Relaxed structures: Pnnm Pd2B(010) on P42/mnm SnO2(100)

1 cell of Pd2B(010) on 1 of SnO2(100), with [001] along [001]; the film is strained by +2.2% and +1.1% in the plane and −2.1% along its normal. The learned potential PET-MAD placed the film on the substrate, for up to three pairs of terminations. DFT then relaxed up to 6 Å on each side of the interface, with the rest of the substrate held and the rest of the film rigid, and the same atoms of each slab alone.

The interface (5 B, 16 O, 10 Pd and 8 Sn atoms), relaxed in r2SCAN+rVV10:
39
Lattice="3.2048 0 0 0 4.7519 0 0 0 44.8" pbc="T T F"
O 3.204 1.725 6.959
Sn 1.601 2.321 7.993
O 0 3.425 8.852
O 1.601 0.973 9.51
Sn 3.203 0.005 10.395
O 1.601 3.822 11.302
O 0 1.451 11.854
Sn 1.602 2.376 12.767
O 0 3.3 13.69
O 1.602 0.923 14.219
Sn 0 0 15.143
O 1.602 3.828 16.066
O 0 1.452 16.595
Sn 1.602 2.376 17.519
O 0 3.3 18.442
O 1.602 0.923 18.971
Sn 0 0 19.895
O 1.602 3.845 20.832
O 0 1.483 21.31
Sn 1.603 2.368 22.256
O 0 3.23 23.247
O 1.603 0.799 23.599
Sn 0 0.013 24.629
O 1.603 3.396 25.533
B 1.603 2.552 26.548
Pd 0 1.196 26.938
Pd 0 3.506 28.257
Pd 1.602 1.309 29.187
B 0 0.122 29.804
Pd 1.602 3.715 30.649
Pd 0 1.302 31.597
B 1.602 2.467 32.344
Pd 0.001 3.627 33.119
Pd 1.602 1.244 34.073
B 3.203 0.096 34.86
Pd 1.602 3.661 35.575
Pd 3.204 1.276 36.621
B 1.602 2.453 37.362
Pd 3.204 3.61 37.956

The strained slab of Pnnm Pd2B(010) alone (5 B and 10 Pd atoms), relaxed in r2SCAN+rVV10:
15
Lattice="3.2048 0 0 0 4.7519 0 0 0 25.6" pbc="T T F"
Pd 0.005 1.692 7.245
B 1.607 2.887 7.791
Pd 0.005 4.039 8.551
Pd 1.607 1.661 9.565
B 0.005 0.49 10.305
Pd 1.608 4.088 11.072
Pd 0.005 1.709 12.025
B 1.607 2.849 12.79
Pd 0.006 4.008 13.565
Pd 1.607 1.625 14.519
B 0.003 0.478 15.305
Pd 1.607 4.043 16.021
Pd 0.004 1.658 17.067
B 1.607 2.834 17.808
Pd 0.004 3.991 18.402
